Relaxed point defects in Pb8Zr5Ti3O24 (Pm)

Each is one defect in a periodic cell, named by the atoms that it adds and removes. Nearby atoms may have rearranged, and its site needn't be the most stable one. Unless it was free, the lattice is the bulk crystal's, which may come from another functional.

Mg in place of one Ti atom (MgO48Pb16Ti5Zr10), loosely relaxed in r2SCAN:
80
Lattice="8.1863 -8.0968 -0.0082 -8.1863 -8.0968 0.0082 -8.0481 0 -8.4191" pbc="T T T"
Pb -7.999 -5.946 -8.358
Pb -7.999 -2.151 -8.358
Pb -8.086 -14.149 -8.349
Pb -8.086 -10.141 -8.35
Pb -3.893 -10.208 -8.21
Pb -11.954 -10.125 -8.214
Pb -3.767 -6.068 -8.223
Pb -12.079 -5.985 -8.201
O -11.951 -8.179 -6.78
O -3.765 -8.016 -6.789
O -5.757 -5.943 -6.776
O -5.757 -2.154 -6.775
O -3.762 -12.145 -6.729
O -9.945 -10.157 -6.715
O -1.731 -10.113 -6.687
O -9.917 -6.08 -6.678
O -1.758 -6.037 -6.723
O -7.723 -4.048 -6.656
O -3.842 -4.049 -6.743
O -5.628 -14.111 -6.569
O -5.627 -10.18 -6.569
O -7.738 -12.145 -6.524
O -7.853 -8.249 -6.504
Zr -14.043 -8.135 -6.456
Zr -5.857 -8.058 -6.466
O 0.333 -7.945 -6.513
Ti -5.87 -12.145 -6.36
Zr -1.733 -8.103 -6.355
Zr -9.911 -12.145 -6.304
Zr -9.919 -8.09 -6.346
Zr -9.9 -4.048 -6.335
Ti -5.827 -4.049 -6.252
O -5.641 -12.145 -4.547
O 2.548 -8.214 -4.472
O -5.636 -7.981 -4.465
O -5.758 -4.049 -4.492
O -1.638 -12.145 -4.37
O -9.95 -8.198 -4.35
O -1.765 -7.998 -4.359
O -1.593 -4.048 -4.32
Pb -4.138 -14.22 -4.116
Pb -4.14 -10.062 -4.119
Pb -7.929 -9.986 -3.959
Pb -4.106 -6.193 -3.997
Pb 0.258 -6.206 -3.967
Pb -4.105 -1.903 -3.997
Pb 0.337 -10.175 -3.914
Pb -7.849 -6.018 -3.907
Mg -5.76 -12.143 -2.514
O 0.434 -12.145 -2.453
O -5.814 -9.987 -2.525
O -7.779 -8.062 -2.495
O 0.407 -8.132 -2.504
O 2.371 -6.206 -2.534
O -1.513 -14.17 -2.365
O 2.332 -10.161 -2.416
O -1.514 -10.12 -2.364
O -5.854 -6.033 -2.408
O 0.403 -4.049 -2.396
O -3.835 -12.149 -2.341
O 4.305 -8.187 -2.345
O -3.881 -8.006 -2.337
O -1.5 -6.07 -2.282
O -3.922 -4.048 -2.29
O -1.5 -2.027 -2.281
Zr -1.869 -12.145 -2.221
Zr -10.029 -8.088 -2.168
Zr -1.842 -8.105 -2.176
Zr -1.915 -4.048 -2.21
Ti -5.902 -8.122 -2.093
Ti 2.284 -8.071 -2.102
Ti -5.899 -4.048 -2.019
O 1.112 -4.049 -1.061
O -5.936 -8.088 -0.289
O 2.251 -8.106 -0.298
O -1.609 -12.146 -0.182
O 2.3 -12.145 -0.235
O -1.671 -8.226 -0.187
O 6.515 -7.967 -0.195
O -1.633 -4.048 -0.197

Mg in place of one Ti atom (MgO48Pb16Ti5Zr10, charge +2), loosely relaxed in r2SCAN:
80
Lattice="8.1863 -8.0968 -0.0082 -8.1863 -8.0968 0.0082 -8.0481 0 -8.4191" pbc="T T T"
Pb -7.967 -13.977 -8.365
Pb -12.198 -5.875 -8.387
Pb -7.959 -5.867 -8.33
Pb -7.954 -1.982 -8.325
Pb -8.061 -9.87 -8.2
O -7.632 -11.689 -6.953
O -9.933 -10.137 -6.954
O -3.816 -7.97 -6.985
O -1.771 -10.166 -6.936
O -11.958 -7.981 -6.799
O -5.926 -6.051 -6.752
O -7.732 -3.937 -6.774
O -5.968 -14.077 -6.744
O -3.815 -12.44 -6.489
Zr -1.814 -8.132 -6.49
O -3.856 -4.25 -6.542
O -5.639 -2.115 -6.52
Zr -10.049 -12.162 -6.432
O -7.828 -8.514 -6.354
Zr -14.043 -8.059 -6.404
Zr -9.985 -8.057 -6.351
Zr -5.814 -8.052 -6.383
O -9.516 -6.088 -6.436
Zr -9.959 -4.03 -6.397
Ti -5.755 -12.121 -6.286
O 0.303 -8.382 -6.346
O -1.365 -6.089 -6.341
Ti -5.873 -4.015 -6.322
O -5.246 -10.208 -5.973
O -5.973 -12.391 -4.526
O -5.936 -4.247 -4.527
O -1.406 -12.002 -4.398
O -2.254 -8.774 -4.402
O -10.055 -8.339 -4.36
O 2.588 -8.03 -4.435
O -1.58 -3.889 -4.439
O -5.534 -8.003 -4.343
Pb 0.362 -9.981 -4.193
Pb 0.224 -5.995 -4.16
Pb -4.075 -14.105 -4.083
Pb -8.054 -10.039 -4.1
Pb -7.978 -5.905 -4.119
Pb -4.053 -5.906 -4.072
Pb -4.194 -9.835 -3.976
Pb -4.065 -1.86 -4.023
O -3.752 -11.677 -2.784
O 0.219 -8 -2.811
O -1.927 -14.146 -2.576
O 2.196 -10.288 -2.558
O -5.972 -10.14 -2.649
O -1.875 -6.142 -2.629
O -7.814 -7.958 -2.486
O -3.9 -4.001 -2.492
O 0.387 -12.51 -2.252
Mg 2.211 -8.117 -2.287
O -5.617 -6.154 -2.259
O 2.622 -5.921 -2.308
O 0.351 -4.236 -2.31
Ti -5.995 -12.143 -2.216
Zr -1.751 -12.118 -2.233
O -3.849 -8.492 -2.175
Zr -10.046 -8.074 -2.155
Zr -1.753 -8.11 -2.187
Zr -1.851 -4.054 -2.231
O -1.506 -2.044 -2.181
O 4.305 -8.392 -2.133
Ti -5.994 -8.003 -2.138
Ti -5.927 -3.994 -2.12
O -1.099 -10.19 -1.716
O 2.48 -3.906 -0.433
O 2.503 -12.032 -0.327
O -6.012 -8.266 -0.303
O -1.956 -12.511 -0.217
Pb 4.042 -9.979 -0.153
O -1.408 -7.971 -0.177
O 6.634 -7.921 -0.162
O -1.841 -4.348 -0.213
O 1.864 -8.776 -0.099
Pb 4.034 -5.853 -0.064
Pb -4.167 -10.024 -0.02

Mg in place of one Ti atom (MgO48Pb16Ti5Zr10, charge +1, atomic moments summing to 0.9 μB), loosely relaxed in r2SCAN:
80
Lattice="8.1863 -8.0968 -0.0082 -8.1863 -8.0968 0.0082 -8.0481 0 -8.4191" pbc="T T T"
Pb -8.063 -14.131 -8.366
Pb -8.064 -10.159 -8.366
Pb -8.117 -6.01 -8.325
Pb -8.117 -2.086 -8.324
Pb -11.985 -10.158 -8.22
Pb -3.922 -10.216 -8.224
Pb -12.109 -5.977 -8.215
Pb -3.798 -6.033 -8.231
O -9.942 -10.154 -6.754
O -11.946 -8.163 -6.804
O -3.759 -8.033 -6.813
O -1.755 -6.04 -6.761
O -5.745 -5.944 -6.763
O -3.844 -4.049 -6.776
O -5.745 -2.152 -6.762
O -3.763 -12.146 -6.722
O -1.688 -10.11 -6.675
O -9.873 -6.083 -6.667
O -5.637 -14.107 -6.575
O -5.636 -10.183 -6.574
O -7.732 -4.048 -6.634
O -7.74 -12.144 -6.518
O -7.852 -8.237 -6.46
Zr -14.039 -8.139 -6.467
Zr -5.854 -8.053 -6.478
O 0.335 -7.959 -6.469
Ti -5.873 -12.145 -6.352
Zr -1.745 -8.086 -6.357
Zr -9.907 -12.145 -6.314
Zr -9.932 -8.107 -6.349
Zr -9.915 -4.048 -6.314
Ti -5.857 -4.048 -6.253
O -5.626 -12.145 -4.544
O 2.565 -8.189 -4.472
O -5.619 -8.006 -4.466
O -5.758 -4.049 -4.489
O -1.667 -12.146 -4.351
O -1.754 -7.95 -4.355
O -9.939 -8.245 -4.346
O -1.613 -4.049 -4.324
Pb -4.142 -14.231 -4.115
Pb -4.145 -10.048 -4.12
Pb -7.928 -9.898 -4.031
Pb 0.26 -6.294 -4.037
Pb -4.132 -6.181 -4.015
Pb -4.131 -1.914 -4.015
Pb 0.333 -10.185 -3.917
Pb -7.853 -6.008 -3.909
Mg -5.731 -12.142 -2.532
O -5.805 -10 -2.506
O -7.767 -8.058 -2.533
O 0.419 -8.137 -2.542
O 2.377 -6.194 -2.516
O 0.427 -12.145 -2.447
O 2.329 -10.163 -2.423
O -5.857 -6.031 -2.414
O 0.432 -4.048 -2.354
O -1.522 -14.187 -2.331
O -3.833 -12.153 -2.276
O -1.525 -10.104 -2.331
O 4.313 -8.204 -2.323
O -3.874 -7.988 -2.315
O -3.925 -4.049 -2.295
Zr -1.872 -12.144 -2.209
Zr -10.025 -8.103 -2.174
Zr -1.838 -8.091 -2.182
O -1.424 -6.047 -2.249
Zr -1.933 -4.048 -2.23
O -1.425 -2.05 -2.248
Ti -5.9 -8.13 -2.092
Ti 2.287 -8.062 -2.102
Ti -5.907 -4.048 -2.028
O 1.059 -4.048 -1.081
O -5.97 -8.083 -0.291
O 2.217 -8.112 -0.3
O -1.581 -12.146 -0.178
O 2.301 -12.145 -0.241
O -1.572 -8.122 -0.183
O 6.615 -8.071 -0.191
O -1.631 -4.049 -0.195

Mg in place of one Ti atom (MgO48Pb16Ti5Zr10, charge +4), loosely relaxed in r2SCAN:
80
Lattice="8.1863 -8.0968 -0.0082 -8.1863 -8.0968 0.0082 -8.0481 0 -8.4191" pbc="T T T"
Pb -7.918 -2.033 -8.275
Pb -8.33 -13.934 -8.217
Pb -12.117 -10.145 -8.227
Pb -8.118 -10.094 -8.213
Pb -3.975 -10.01 -8.245
Pb -3.966 -6.008 -8.189
O -6.364 -14.268 -7.364
O -12.026 -7.819 -6.908
Mg -5.96 -12.182 -6.801
O -3.792 -7.957 -6.8
O -7.93 -12.061 -6.692
O -2.024 -10.165 -6.719
O -10.115 -10.05 -6.637
O -9.441 -6.043 -6.61
O -5.908 -5.975 -6.604
O -3.856 -4.157 -6.628
O -3.858 -12.659 -6.529
O -5.489 -10.182 -6.454
Zr -14.089 -8.083 -6.497
O -1.566 -6.079 -6.54
O -7.74 -3.742 -6.505
O -5.531 -2.043 -6.526
O 0.309 -8.52 -6.358
Zr -10.022 -7.955 -6.386
Zr -9.807 -4.069 -6.371
Zr -10.002 -12.077 -6.258
O -7.92 -8.399 -6.315
Zr -5.926 -8.101 -6.344
Zr -1.765 -8.143 -6.305
Ti -5.858 -4.058 -6.295
O -4.597 -12.764 -5.258
O 2.687 -7.827 -4.52
O -5.733 -4.026 -4.478
O -1.654 -12.246 -4.354
Pb -4.084 -10.111 -4.351
O -5.573 -8.104 -4.358
O -1.868 -8.185 -4.32
O -10.413 -7.508 -4.296
O -1.726 -3.978 -4.306
Pb -4.109 -2.107 -4.16
Pb -7.882 -10.214 -4.014
Pb 0.259 -10.074 -4.001
Pb -4.102 -6.085 -4.008
Pb -7.809 -5.973 -3.967
Pb 0.198 -6.069 -3.941
Pb -4.078 -14.414 -3.789
O -7.8 -8.233 -2.679
O -5.748 -10.297 -2.639
O -3.884 -12.498 -2.506
O 0.432 -12.002 -2.472
O 2.414 -10.002 -2.511
O 0.387 -8.081 -2.504
O 2.26 -6.042 -2.487
O 0.427 -4.045 -2.47
O -1.589 -6.054 -2.379
O -3.916 -4.037 -2.408
O -1.658 -1.941 -2.377
Zr -1.832 -12.133 -2.286
O -5.894 -6.093 -2.333
O -1.648 -10.145 -2.235
Ti -5.939 -8.182 -2.217
Zr -1.909 -8.107 -2.161
O -3.931 -8.005 -2.188
Zr -1.899 -4.003 -2.166
O -1.094 -14.114 -2.056
Zr -9.929 -8.038 -2.144
O 4.333 -7.816 -2.133
Ti -5.925 -3.942 -2.136
Ti -5.923 -12.145 -2.015
Ti 2.199 -8.117 -2.048
O 2.356 -11.949 -0.377
O -6.019 -8.445 -0.416
O 2.127 -8.171 -0.251
O 2.285 -3.923 -0.264
O -1.732 -12.296 -0.183
Pb -4.3 -6.132 -0.213
O -1.709 -4.128 -0.15
O -1.59 -7.984 -0.137
O 6.84 -7.861 -0.147
Pb -0.024 -6.038 -0.05

Mg in place of one Ti atom (MgO48Pb16Ti5Zr10, charge +3, atomic moments summing to 0.9 μB), loosely relaxed in r2SCAN:
80
Lattice="8.1863 -8.0968 -0.0082 -8.1863 -8.0968 0.0082 -8.0481 0 -8.4191" pbc="T T T"
Pb -7.972 -10.125 -8.37
Pb -3.95 -6.178 -8.369
Pb -7.932 -2.165 -8.373
Pb -3.97 -10.182 -8.338
Pb -7.976 -6.08 -8.284
Pb -12.297 -10.057 -8.25
Pb -11.983 -6.066 -8.211
O -1.882 -6.065 -6.95
O -3.722 -8.202 -6.854
Mg -5.63 -12.145 -6.77
O -5.857 -10.102 -6.833
O -10.011 -6.062 -6.774
O -3.661 -11.869 -6.712
O -11.948 -8.321 -6.695
O -5.988 -2.028 -6.685
O -7.724 -4.263 -6.597
O -5.335 -14.16 -6.535
O -7.705 -12.374 -6.475
O -1.226 -10.054 -6.472
O -7.825 -7.788 -6.518
O -5.477 -5.962 -6.503
O -3.836 -3.743 -6.54
Zr -10.062 -12.162 -6.427
O -9.464 -10.173 -6.373
Zr -5.838 -8.118 -6.429
Zr -9.908 -8.131 -6.346
Zr -1.726 -8.058 -6.328
Zr -14.091 -8.001 -6.309
Ti -5.879 -4.064 -6.323
Zr -9.894 -4.008 -6.349
O 0.314 -7.404 -5.769
O -7.044 -12.418 -5.264
O -1.505 -4.597 -4.464
O -5.804 -3.92 -4.501
O 2.707 -8.177 -4.377
O -5.576 -8.148 -4.419
O -2.18 -7.997 -4.358
O -1.603 -12.333 -4.34
O -9.976 -7.796 -4.333
Pb -3.996 -14.299 -4.181
Pb -4.083 -6.138 -4.191
Pb -8.028 -6.084 -4.08
Pb -4.124 -2.13 -4.148
Pb 0.317 -10.233 -4.032
Pb -7.822 -10.15 -3.951
Pb -3.991 -9.875 -4.034
Pb 0.161 -6.052 -3.848
O 2.17 -5.924 -2.847
O 0.37 -8.01 -2.712
O -1.666 -2.047 -2.646
O -1.604 -10.132 -2.499
O -7.774 -8.197 -2.534
O -3.887 -4.056 -2.477
O 0.384 -4.036 -2.511
O -3.927 -12.276 -2.358
O 0.434 -12.077 -2.418
O -5.844 -10.241 -2.45
O 2.374 -10.026 -2.372
O -5.871 -6.109 -2.398
O -1.521 -6.106 -2.25
Zr -1.877 -12.142 -2.22
O -3.948 -8.214 -2.201
Ti 2.313 -8.153 -2.229
Zr -10.015 -8.132 -2.193
Zr -1.887 -8.133 -2.155
O 4.316 -7.862 -2.226
Zr -1.865 -4.051 -2.199
O -1.406 -14.171 -2.116
Ti -5.945 -8.024 -2.075
Ti -5.906 -4.154 -2.135
Ti -5.871 -12.128 -2.021
O 2.397 -12.196 -0.373
O 2.193 -7.876 -0.416
O -6.068 -8.08 -0.255
O 2.281 -4.142 -0.264
O -1.618 -8.282 -0.162
O 6.829 -8.2 -0.179
O -1.66 -3.903 -0.22
Pb -0.104 -14.187 -0.094
O -1.54 -12.007 -0.145

Y in place of one Zr atom (O48Pb16Ti6YZr9, charge -1), loosely relaxed in r2SCAN:
80
Lattice="8.1863 -8.0968 -0.0082 -8.1863 -8.0968 0.0082 -8.0481 0 -8.4191" pbc="T T T"
Pb -4.026 -10.035 -8.354
Pb -12.212 -5.841 -8.379
Pb -4.028 -5.84 -8.386
Pb -7.961 -13.958 -8.318
Pb -7.993 -10.083 -8.28
Pb -12.205 -10.001 -8.35
Pb -7.909 -5.91 -8.309
Pb -7.982 -1.968 -8.279
O -9.957 -6.077 -6.923
O -1.773 -6.069 -6.872
O 0.361 -7.976 -6.764
O -3.82 -12.038 -6.734
O -5.89 -10.203 -6.664
O -7.829 -7.938 -6.747
O -3.821 -3.936 -6.734
O -5.879 -2.106 -6.687
O -5.575 -14.099 -6.576
O -11.955 -8.372 -6.561
O -5.581 -6.001 -6.582
O -3.773 -8.366 -6.537
O -7.728 -4.255 -6.532
O -7.72 -12.367 -6.448
Zr -9.984 -12.123 -6.389
O -1.373 -10.146 -6.378
Zr -9.933 -8.069 -6.405
Zr -5.848 -8.056 -6.369
Zr -1.751 -8.067 -6.42
Zr -14.034 -8.048 -6.372
Zr -9.98 -4.051 -6.413
Ti -5.869 -12.111 -6.279
O -9.543 -10.128 -6.348
Ti -5.861 -4.009 -6.303
O -1.756 -12.541 -4.468
O -5.703 -12.116 -4.484
O -5.665 -4.01 -4.504
O -5.857 -8.206 -4.369
O 2.338 -8.218 -4.39
O -9.753 -7.897 -4.397
O -1.538 -7.852 -4.419
O -1.762 -4.38 -4.388
Pb -7.955 -10.021 -4.072
Pb 0.186 -9.993 -4.106
Pb -4.051 -9.945 -4.058
Pb -8.077 -5.989 -4.057
Pb 0.135 -5.96 -4.099
Pb -4.065 -1.853 -4.067
Pb -4.115 -14.068 -4.027
Pb -4.081 -5.959 -4.044
O -1.81 -10.036 -2.767
O -1.785 -2.042 -2.669
O 0.46 -12.005 -2.56
O -3.877 -8.029 -2.477
O 4.313 -8.021 -2.474
O 0.371 -3.933 -2.528
O 2.187 -6.161 -2.436
O -5.933 -6.127 -2.416
O -4.022 -12.428 -2.316
O -5.679 -10.176 -2.302
O 2.553 -10.168 -2.312
O -7.788 -8.348 -2.282
O 0.381 -8.341 -2.279
O -3.872 -4.272 -2.328
O -1.352 -14.259 -2.151
Y -1.844 -12.119 -2.21
Zr -10.027 -8.109 -2.165
Zr -1.836 -8.085 -2.18
O -1.437 -6.078 -2.181
Zr -1.824 -4.035 -2.218
Ti -5.935 -12.047 -2.126
Ti -5.946 -8.003 -2.14
Ti 2.23 -8.018 -2.139
Ti -5.922 -3.95 -2.149
O 2.254 -12.235 -0.348
O -5.739 -8.069 -0.296
O 2.439 -8.055 -0.295
O 2.228 -4.16 -0.329
O -1.859 -8.459 -0.201
O 6.323 -8.447 -0.198
O -1.623 -3.864 -0.208
O -1.526 -11.967 -0.06

Y in place of one Zr atom (O48Pb16Ti6YZr9, charge +1), loosely relaxed in r2SCAN:
80
Lattice="8.1863 -8.0968 -0.0082 -8.1863 -8.0968 0.0082 -8.0481 0 -8.4191" pbc="T T T"
Pb -7.891 -13.884 -8.344
Pb -8.08 -10.117 -8.346
Pb -8.08 -6.077 -8.347
Pb -7.889 -2.312 -8.341
Pb -12.096 -10.182 -8.215
Pb -3.927 -10.162 -8.239
Pb -12.095 -6.014 -8.217
Pb -3.927 -6.032 -8.24
O -1.74 -10.064 -6.902
O -11.979 -8.098 -6.88
O -1.741 -6.13 -6.903
O -3.752 -8.097 -6.77
O -9.868 -10.158 -6.686
O 0.284 -8.096 -6.716
O -9.87 -6.036 -6.689
O -5.676 -14.112 -6.601
O -3.8 -12.181 -6.648
O -5.72 -10.21 -6.552
O -5.718 -5.985 -6.55
O -3.8 -4.012 -6.648
O -5.678 -2.083 -6.604
O -7.733 -12.255 -6.548
O -7.733 -3.942 -6.548
Zr -9.936 -12.184 -6.362
Zr -14.077 -8.098 -6.449
Zr -9.947 -8.097 -6.391
O -7.859 -8.096 -6.444
Zr -5.86 -8.097 -6.381
Zr -9.936 -4.01 -6.362
Ti -5.838 -12.13 -6.309
Zr -1.745 -8.098 -6.257
Ti -5.837 -4.064 -6.308
O -5.708 -12.149 -4.5
O -10.327 -8.094 -4.466
O -5.708 -4.042 -4.5
O -1.668 -11.999 -4.384
O -5.551 -8.098 -4.402
O 2.628 -8.097 -4.418
O -1.667 -4.198 -4.384
O -1.769 -8.096 -4.335
Pb -4.139 -14.218 -4.147
Pb -4.132 -10.11 -4.058
Pb -4.131 -6.091 -4.056
Pb -4.14 -1.977 -4.146
Pb -7.773 -10.254 -3.953
Pb 0.295 -10.2 -3.951
Pb -7.774 -5.94 -3.952
Pb 0.292 -5.995 -3.949
O -7.641 -8.097 -2.641
O 0.466 -12.092 -2.512
O 0.397 -8.098 -2.495
O 0.467 -4.099 -2.513
O -5.831 -10.15 -2.436
O 2.361 -10.109 -2.405
Y -9.835 -8.097 -2.418
O 2.36 -6.085 -2.407
O -5.833 -6.043 -2.438
O -1.377 -14.058 -2.339
O -3.899 -12.14 -2.311
O -1.461 -10.104 -2.302
O -3.871 -8.094 -2.287
O 4.268 -8.096 -2.273
O -1.459 -6.09 -2.3
O -3.899 -4.054 -2.31
O -1.381 -2.136 -2.343
Zr -1.87 -12.131 -2.227
Zr -1.849 -8.097 -2.181
Zr -1.87 -4.064 -2.227
Ti -5.866 -12.194 -2.058
Ti -5.861 -8.098 -2.107
Ti 2.172 -8.098 -2.077
Ti -5.866 -4.003 -2.058
O 4.93 -8.097 -0.933
O 2.23 -12.207 -0.285
O -5.946 -8.096 -0.308
O 2.175 -8.096 -0.279
O 2.23 -3.988 -0.286
O -1.546 -12.098 -0.202
O -1.536 -8.098 -0.187
O -1.545 -4.095 -0.202

Y in place of one Zr atom (O48Pb16Ti6YZr9, charge +3), loosely relaxed in r2SCAN:
80
Lattice="8.1863 -8.0968 -0.0082 -8.1863 -8.0968 0.0082 -8.0481 0 -8.4191" pbc="T T T"
Pb -8.036 -14.232 -8.406
Pb -3.927 -9.876 -8.405
Pb -7.902 -6.064 -8.407
Pb -12.185 -10.197 -8.277
Pb -3.973 -6.031 -8.264
O -9.874 -10.165 -6.97
O -1.872 -10.024 -7.001
O -11.958 -8.127 -6.923
O -5.826 -14.073 -6.846
O -3.77 -7.971 -6.803
O -3.797 -4.076 -6.719
O 0.344 -8.246 -6.585
O -7.875 -7.967 -6.574
O -1.512 -6.064 -6.572
O -5.716 -6.015 -6.644
Ti -5.999 -12.195 -6.538
O -5.41 -10.253 -6.543
O -7.704 -4.105 -6.547
O -5.645 -2.071 -6.529
Zr -9.981 -12.165 -6.391
O -7.758 -11.981 -6.434
Zr -9.938 -8.232 -6.436
Zr -5.861 -8.088 -6.366
Zr -14.01 -8.029 -6.413
Y -9.842 -3.965 -6.381
Zr -1.758 -8.084 -6.333
Ti -5.869 -4.028 -6.34
O -9.955 -6.14 -5.851
O -3.145 -13.762 -5.731
O -5.371 -12.363 -4.752
O -5.704 -4.069 -4.518
O -9.965 -8.568 -4.428
O -1.755 -8.349 -4.352
O -5.694 -8.021 -4.371
O 2.608 -7.718 -4.442
O -1.775 -3.731 -4.407
O -1.68 -11.562 -4.259
Pb -4.168 -10.257 -4.22
Pb -4.111 -2.194 -4.156
Pb -8.161 -10.187 -4.072
Pb 0.143 -10.091 -4.012
Pb -4.128 -6.061 -4.049
Pb -7.776 -5.985 -4.018
Pb 0.322 -6.043 -3.986
Pb -4.201 -14.104 -3.774
O -1.832 -14.112 -2.835
O -1.695 -6.032 -2.669
O -7.827 -7.937 -2.514
O 0.361 -4.084 -2.455
O -3.94 -12.173 -2.406
O 0.409 -12.15 -2.41
O -5.865 -10.119 -2.43
O 2.344 -10.027 -2.407
O 0.394 -7.928 -2.44
O 4.271 -7.871 -2.38
O -5.807 -5.968 -2.352
O 2.316 -5.944 -2.367
O -3.932 -3.944 -2.385
Zr -1.857 -12.105 -2.266
Zr -10.032 -8.056 -2.327
Ti -5.959 -8.187 -2.194
O -3.925 -7.973 -2.225
Zr -1.88 -8.036 -2.203
Zr -1.89 -4.057 -2.156
Ti 2.237 -8.159 -2.127
O -1.54 -2.01 -2.146
Ti -6 -12.054 -2
O -1.487 -10.047 -2
Ti -5.903 -4.058 -2.021
O -5.999 -8.154 -0.36
O 2.291 -8.111 -0.304
O 6.598 -7.907 -0.323
O 2.243 -3.974 -0.25
O -1.534 -12.289 -0.232
O 2.345 -12.035 -0.214
O -1.728 -7.645 -0.178
Pb -4.047 -6.35 -0.167
O -1.816 -4.445 -0.189
Pb -0.008 -10.314 -0.113
Pb -0.036 -1.792 -0.006

Y in place of one Zr atom (O48Pb16Ti6YZr9, charge +2, atomic moments summing to 0.9 μB), relaxed in r2SCAN:
80
Lattice="8.1863 -8.0968 -0.0082 -8.1863 -8.0968 0.0082 -8.0481 0 -8.4191" pbc="T T T"
Pb -3.886 -9.843 -8.356
Pb -8.035 -6.335 -8.357
Pb -8.038 -1.762 -8.362
Pb -12.073 -6.351 -8.347
Pb -12.15 -10.194 -8.199
Pb -3.963 -6 -8.206
O -1.907 -10.068 -6.832
O -11.98 -8.186 -6.82
O -3.793 -8.008 -6.827
O -10.097 -6.124 -6.816
O -9.896 -10.123 -6.718
O -1.707 -6.07 -6.72
O -3.811 -4.048 -6.693
O -5.465 -14.044 -6.598
O -5.465 -10.246 -6.597
O -5.703 -6.029 -6.556
O -5.701 -2.068 -6.554
Ti -6.002 -12.145 -6.48
O 0.322 -8.153 -6.544
O -7.864 -8.041 -6.534
O -7.714 -4.049 -6.454
Zr -9.972 -12.145 -6.366
O -7.768 -12.144 -6.439
Ti -5.915 -4.048 -6.368
Zr -14.051 -8.074 -6.338
Zr -9.956 -8.103 -6.309
Zr -5.864 -8.119 -6.345
Zr -1.769 -8.09 -6.316
Y -9.82 -4.048 -6.288
O -5.531 -12.145 -4.677
O -5.751 -4.048 -4.532
O -5.711 -8.17 -4.353
O 2.476 -8.021 -4.362
O -1.785 -4.042 -4.357
O -9.976 -8.059 -4.326
O -1.787 -8.144 -4.334
O -1.651 -12.138 -4.183
Pb -4.239 -14.11 -4.074
Pb -4.237 -10.181 -4.073
Pb -4.246 -5.968 -4.123
Pb -4.247 -2.129 -4.125
Pb 0.263 -10.23 -3.868
Pb -7.911 -10.115 -3.888
Pb 0.279 -6.077 -3.899
Pb -7.918 -5.964 -3.859
O 0.381 -8.057 -2.451
O -3.988 -4.046 -2.548
O 0.382 -4.048 -2.534
O -5.902 -10.159 -2.404
O 2.313 -10.123 -2.394
O -7.805 -8.13 -2.444
O -5.872 -6.068 -2.387
O 2.285 -6.031 -2.413
O -3.987 -12.143 -2.28
O 0.461 -12.145 -2.338
Zr -1.931 -8.101 -2.253
O -1.587 -6.061 -2.268
Zr -1.93 -4.047 -2.327
O -1.583 -2.033 -2.259
O -1.49 -14.159 -2.193
Zr -1.966 -12.144 -2.165
O -1.487 -10.129 -2.186
Zr -10.119 -8.091 -2.245
O -3.945 -8.105 -2.212
O 4.241 -8.086 -2.219
Ti -5.951 -8.096 -2.105
Ti 2.235 -8.1 -2.114
Ti -5.883 -4.048 -1.951
Ti 2.203 -4.048 -1.981
O -5.994 -8.099 -0.273
O 2.192 -8.093 -0.281
O 2.468 -12.145 -0.168
O -1.563 -8.11 -0.217
O 6.625 -8.077 -0.225
O -2.744 -4.05 -0.185
O -1.329 -4.051 -0.205
O 2.201 -4.049 -0.216
O -1.605 -12.146 -0.139
Pb -0.152 -14.185 -0.043
Pb -0.152 -10.105 -0.045

Y in place of one Zr atom (O48Pb16Ti6YZr9, atomic moments summing to 0.9 μB), relaxed in r2SCAN:
80
Lattice="8.1863 -8.0968 -0.0082 -8.1863 -8.0968 0.0082 -8.0481 0 -8.4191" pbc="T T T"
Pb -8.066 -1.881 -8.384
Pb -4.056 -10.04 -8.316
Pb -4.037 -5.981 -8.335
Pb -7.953 -5.945 -8.276
Pb -12.232 -5.806 -8.331
Pb -7.837 -13.917 -8.19
Pb -7.995 -10.069 -8.212
O -9.969 -6.046 -6.932
O 0.327 -8.01 -6.816
O -5.907 -2.113 -6.79
O -3.862 -12.039 -6.699
O -7.847 -7.894 -6.717
O -1.654 -6.026 -6.747
O -3.853 -3.955 -6.658
O -5.662 -14.082 -6.603
O -5.875 -10.18 -6.589
O -3.811 -8.256 -6.566
O -7.764 -4.23 -6.598
O -11.984 -8.29 -6.515
Zr -1.781 -8.049 -6.451
O -5.685 -5.995 -6.524
O -7.69 -12.261 -6.353
Zr -10.033 -12.077 -6.398
O -1.457 -10.105 -6.41
Zr -14.055 -8.088 -6.423
Zr -9.986 -8.044 -6.424
Zr -10 -4.011 -6.417
O -9.551 -10.077 -6.312
Zr -5.877 -8.052 -6.31
Ti -5.87 -4.014 -6.321
Ti -5.854 -12.091 -6.159
O -1.734 -12.512 -4.465
O -5.744 -3.993 -4.526
O 2.26 -8.223 -4.445
O -1.581 -7.858 -4.42
O -9.765 -7.816 -4.369
O -1.761 -4.296 -4.368
O -5.612 -12.174 -4.344
O -5.892 -8.198 -4.31
Pb -4.095 -14.302 -4.166
Pb -0.04 -6.014 -4.172
Pb -7.98 -5.876 -4.219
Pb -8.103 -9.909 -4.069
Pb -4.011 -9.865 -4.073
Pb 0.17 -9.92 -4.11
Pb -4.073 -5.893 -4.063
Pb -4.069 -1.887 -4.07
O -1.91 -10.05 -2.712
O 0.456 -11.931 -2.64
O 4.215 -8.194 -2.589
O -1.838 -1.939 -2.634
O -3.907 -8.001 -2.497
O 2.343 -6.097 -2.477
O -5.96 -6.076 -2.409
O -3.939 -4.169 -2.388
O 0.299 -3.862 -2.393
O -5.419 -10.416 -2.307
O 2.452 -10.115 -2.329
O 0.352 -8.242 -2.33
Ti -6.114 -12.178 -2.243
Y -1.67 -12.152 -2.205
O -7.755 -8.441 -2.236
Ti 2.226 -8.026 -2.161
Zr -10.108 -7.926 -2.185
Ti -5.954 -7.905 -2.176
O -1.561 -6.027 -2.223
Zr -1.901 -3.961 -2.2
Ti -5.94 -3.881 -2.154
O -0.825 -14.265 -2.072
O -2.955 -13.971 -2.142
Zr -1.864 -8.072 -2.145
O 2.232 -12.158 -0.362
O 2.423 -4.232 -0.445
O -5.735 -8.082 -0.322
O 2.399 -8.021 -0.322
O -1.819 -8.384 -0.173
O 6.259 -8.326 -0.23
O -1.762 -3.803 -0.205
O -1.506 -11.936 -0.039
Pb -4.302 -10.096 -0.049
